Relaxed surfaces of Ba2Ca2Al15 (R-3m)

Miller indices refer to the conventional cell with roughly a = 9.8 Å, c = 14.4 Å. A slab's termination, or an adsorbate's site, needn't be the most stable one. Unless it was free, the lattice is the bulk crystal's, which may come from another functional.

A (0001) slab with Al2Ba2 beyond the crystal's formula (Al32Ba6Ca4), relaxed in r2SCAN:
42
Lattice="9.9367 0 0 -4.9684 8.6055 0 0 0 25.4401" pbc="T T F"
Ba 8.89 0.604 7.466
Ba -0.071 5.778 8.204
Al 1.606 2.606 8.316
Al 3.515 5.911 8.316
Al 2.578 0.075 8.387
Al 6.193 6.335 8.387
Ca 4.849 2.937 8.746
Al 7.278 1.535 10.343
Al -0.139 3 10.308
Al 2.301 7.226 10.308
Al 4.89 0.045 10.478
Al 2.448 4.324 10.453
Al 7.374 4.348 10.478
Al -2.284 7.056 10.521
Al 2.668 1.613 10.554
Al 4.905 5.488 10.554
Ca -4.914 8.574 10.857
Ba 0.006 5.733 12.633
Al 7.148 0.019 12.676
Al 1.385 2.4 12.72
Al 8.526 2.406 12.676
Al 3.583 6.206 12.72
Ba 4.962 2.872 12.807
Al -3.558 6.199 12.764
Al -2.179 8.587 12.764
Ca 9.883 0.031 14.583
Al 7.253 1.55 14.919
Al 0.063 3.117 14.886
Al 2.3 6.992 14.886
Al -2.406 4.257 14.962
Al 2.52 4.282 14.987
Al 0.078 8.56 14.962
Al 2.667 1.38 15.132
Al 5.107 5.606 15.132
Al -2.309 7.07 15.097
Ca 0.119 5.668 16.694
Al -1.224 2.27 17.054
Al 1.454 2.694 17.124
Al 3.362 5.999 17.124
Al 2.39 8.531 17.054
Ba 5.039 2.828 17.237
Ba -3.922 8.001 17.974

A (0001) slab with Al6Ba2 beyond the crystal's formula (Al36Ba6Ca4), relaxed in r2SCAN:
46
Lattice="9.9367 0 0 -4.9684 8.6055 0 0 0 25.4401" pbc="T T F"
Ba 0 0 6.324
Ba 0 5.737 8.104
Al 2.728 0.021 8.403
Al 7.209 0.021 8.403
Al 1.382 2.352 8.403
Al 8.554 2.352 8.403
Al 3.623 6.232 8.403
Al 6.314 6.232 8.403
Ca 4.968 2.868 8.611
Al 4.968 0 10.278
Al -2.484 4.303 10.278
Al 2.484 4.303 10.278
Ca 0 0 10.468
Al 2.737 1.58 10.583
Al 7.2 1.58 10.583
Al 0 3.138 10.571
Al 4.968 5.445 10.583
Al -2.251 7.037 10.571
Al 2.251 7.037 10.571
Ba 0 5.737 12.71
Al 2.85 0.023 12.778
Al 7.087 0.023 12.778
Al 1.444 2.457 12.778
Al 8.492 2.457 12.778
Ba 4.968 2.868 12.837
Al 3.563 6.126 12.778
Al 6.374 6.126 12.778
Ca 0 0 14.091
Al 4.968 0.021 14.87
Al 2.503 4.292 14.87
Al 7.434 4.292 14.87
Al 0 2.9 15.054
Al -2.457 7.156 15.054
Al 2.457 7.156 15.054
Al 2.522 1.456 15.286
Al 7.415 1.456 15.286
Al 4.968 5.694 15.286
Ca 0 5.737 16.5
Al -1.534 3.185 17.227
Al 1.534 3.185 17.227
Al -2.977 5.684 17.227
Al 2.977 5.684 17.227
Al -1.443 8.342 17.227
Al 1.443 8.342 17.227
Ba 4.968 2.868 17.413
Ba 0 0 17.698

A (0001) slab with Al4Ba2 beyond the crystal's formula (Al34Ba6Ca4), relaxed in r2SCAN:
44
Lattice="9.9367 0 0 -4.9684 8.6055 0 0 0 25.4401" pbc="T T F"
Ba 8.945 0.699 7.353
Ba -0.089 5.6 8.161
Al 5.757 0.182 8.319
Al 1.717 2.569 8.325
Al 3.627 6.042 8.332
Al -3.694 6.514 8.315
Al 2.885 0.105 8.474
Ca 4.901 3.101 8.64
Al 2.224 7.294 10.211
Al 7.254 1.526 10.261
Al -0.031 2.957 10.318
Al 2.527 4.45 10.375
Al 5.094 5.52 10.521
Al 2.673 1.733 10.626
Al 7.467 4.218 10.581
Al -2.287 6.938 10.554
Al 4.8 0.014 10.795
Ca -4.891 8.566 10.83
Al 7.139 0.017 12.639
Al 8.525 2.386 12.605
Ba 0.031 5.642 12.642
Al 3.594 6.246 12.599
Al 1.375 2.359 12.841
Ba 4.937 2.964 12.798
Al -3.557 6.219 12.835
Al -2.17 8.588 12.801
Ca 9.859 0.039 14.61
Al 0.168 8.591 14.645
Al 2.295 6.872 14.814
Al 7.255 1.668 14.886
Al -0.126 3.086 14.919
Al -2.498 4.388 14.859
Al 2.442 4.156 15.065
Al 4.999 5.649 15.122
Al 2.744 1.311 15.229
Al -2.286 7.08 15.179
Ca 0.067 5.504 16.8
Al 2.083 8.501 16.966
Al 8.662 2.091 17.125
Al 1.341 2.563 17.108
Al 3.252 6.036 17.115
Al -0.789 8.423 17.121
Ba 5.057 3.006 17.279
Ba -3.977 7.907 18.087

A (0001) slab with Ba2 beyond the crystal's formula (Al45Ba8Ca6), relaxed in r2SCAN:
59
Lattice="9.9367 0 0 -4.9684 8.6055 0 0 0 30.1061" pbc="T T F"
Ba 0.004 0.402 7.811
Ba -0.104 5.888 8.216
Al 1.975 3.242 8.291
Al 3.45 5.652 8.294
Al 6.298 5.78 8.295
Ca 5.035 2.879 8.847
Al 2.599 1.469 10.255
Al 7.416 1.516 10.31
Al 0.003 3.003 10.257
Al -2.404 7.194 10.3
Al 2.373 7.199 10.28
Al -2.494 4.344 10.541
Al 4.947 5.559 10.531
Al 4.967 0.056 10.688
Al 2.521 4.337 10.725
Ca -4.96 8.602 11.131
Ba -0.036 5.778 12.595
Al 2.823 0.032 12.688
Al 7.119 0.03 12.675
Al -1.407 2.439 12.714
Al 1.433 2.45 12.694
Al -3.534 6.129 12.716
Al 3.511 6.153 12.714
Ba 4.994 2.839 12.865
Ca -4.963 8.601 14.191
Al 4.964 0.05 14.936
Al 2.515 4.283 14.884
Al 7.419 4.272 14.877
Al 0 2.868 15.053
Al -2.484 7.171 15.053
Al 2.484 7.171 15.053
Al 2.518 1.464 15.229
Al 7.422 1.454 15.222
Al 4.973 5.687 15.17
Ca -0.006 5.742 15.915
Ba 4.943 2.898 17.241
Al -1.433 3.287 17.412
Al 1.407 3.298 17.392
Al -2.823 5.705 17.418
Al 2.818 5.707 17.431
Al -1.434 8.213 17.39
Al 1.458 8.19 17.392
Ba -4.932 8.564 17.511
Ca -0.009 5.741 18.975
Al 7.416 1.4 19.381
Al 4.97 5.681 19.418
Al 4.99 0.178 19.575
Al 2.494 1.393 19.565
Al -0.003 2.734 19.849
Al 2.521 4.22 19.796
Al -2.564 7.149 19.806
Al 2.595 7.144 19.826
Al 7.338 4.268 19.851
Ca 4.902 2.858 21.26
Al 6.487 0.085 21.812
Al 7.962 2.495 21.815
Al -1.329 8.562 21.811
Ba -4.864 8.454 21.89
Ba -0.004 5.335 22.296
